Computed properties of ZrAgSn (I4/mmm)

ZrAgSn was derived from ZrCuGe (I4/mmm; itself a constructed crystal) by replacing Cu by Ag, then replacing Ge by Sn.

How was it computed?
The geometry is from r2SCAN (VASP, 500 eV cutoff) under symmetry constraints. Values from PBEsol (VASP) and the machine-learned potential MACE-MPA-0 follow a separate relaxation.

Computing times, on virtual CPUs of a shared Intel Xeon server
Method | k-points | One run
r2SCAN (VASP) | 10×10×10 | 4.2 min on 2 CPUs
PBEsol (VASP) | 10×10×10 | 3.3 min on 1 CPU
OFR2 (VASP) | 10×10×10 | 13 min on 2 CPUs
MACE-MPA-0 | n/a | under 1 s on 1 CPU
One run is the wall time to compute the 6-atom cell from scratch, at fixed geometry with those k-points, plus any analysis of its bands, orbitals and charges, which differs between methods.

The density of states is a broadened average over interpolated bands, and can be 20% or more from the value at the Fermi level itself.

Where are the atoms?
The crystal is tetragonal (I4/mmm). Its primitive cell in POSCAR format:
ZrAgSn
1.0
0 -4.1136 0
-4.1136 0 0
2.0568 -2.0568 -7.5008
Ag Sn Zr
2 2 2
Direct
0.5 0 0
0 0.5 0
0.3629 0.6371 0.2741
0.6371 0.3629 0.7259
0.1686 0.8314 0.6628
0.8314 0.1686 0.3372

What does the calculation predict?
Formation energy (eV/atom): r2SCAN gives −0.350, PBEsol gives −0.390, MACE-MPA-0 gives −0.314
Volume per atom (Å³): r2SCAN gives 21.15, PBEsol gives 20.49, MACE-MPA-0 gives 21.56
Bulk modulus (GPa): MACE-MPA-0 gives 105
Density of states at E_F (states/eV per atom): r2SCAN gives 0.30, PBEsol gives 0.32

It has no band gap in r2SCAN, and the states at the Fermi level are mainly Zr d.

What is known of its stability?
At 0 K, MACE-MPA-0 finds no imaginary vibration in a supercell of 24 atoms.